Monoclinic Li2MoOF5 from first principles

The starting structure is a guess, made by putting other elements into another crystal's structure, and relaxing or resizing it with learned potentials.

r2SCAN: meta-GGA DFT (our DFT code), gave the structure
HSE06: hybrid DFT (our DFT code), relaxed for itself
PBEsol: plane-wave DFT (our DFT code), relaxed for itself

Computing times, on virtual CPUs of a shared AMD EPYC server
Method | k-points | One run
r2SCAN (our DFT code) | 8×8×7 | 3.3 min on 1 CPU
PBEsol (our DFT code) | 8×8×7 | 2 min on 1 CPU
r2SCAN (our DFT code, second run) | 8×8×7 | 1.7 min on 1 CPU
MVS (VASP) | 8×8×7 | not given
revPBE0 (VASP) | 4×4×4 | not given
HSE06 (our DFT code) | 8×8×7 | 92 s on 8 CPUs
One run is the wall time to compute the 9-atom cell from scratch, at fixed geometry with those k-points, plus any analysis of its bands, orbitals and charges, which differs between methods.

Bulk Li2MoOF5 was computed with parallel spins. At its relaxed geometry under PBEsol, the lower of two antiparallel starts ends within 15 meV per magnetic atom, so the true order is left open.

Band gap (eV): r2SCAN gives 1.69, HSE06 gives 3.40, PBEsol gives 1.04
Formation energy (eV/atom): r2SCAN gives −2.891, HSE06 gives −2.769, PBEsol gives −2.658
Spin moment per atom (μB): r2SCAN gives 0.11, HSE06 gives 0.11, PBEsol gives 0.11
Volume per atom (Å³): r2SCAN gives 10.54, HSE06 gives 10.81, PBEsol gives 10.64
Bulk modulus (GPa): PBEsol gives 57
Shear modulus (GPa): PBEsol gives 35

In r2SCAN the valence edge is mainly Mo d and F p; the conduction edge is mainly Mo d. PBEsol+DMFT in the program w2dynamics has no result, as its self-consistent loop didn't settle.

At 0 K, r2SCAN finds no imaginary vibration at the zone centre.

The crystal is monoclinic (Cm). Its primitive cell in extended XYZ format, in Å:
9
Lattice="2.4469 -4.2915 0.0061 2.4469 4.2915 0.0061 -0.0243 0 4.5178" pbc="T T T"
Li 2.426 -2.873 4.505
Li 2.426 2.873 4.505
O 1.008 0 3.245
F 4.038 0 1.052
F 3.336 -1.392 3.269
F 3.336 1.392 3.269
F 1.732 1.373 0.99
F 1.732 -1.373 0.99
Mo 2.375 0 2.26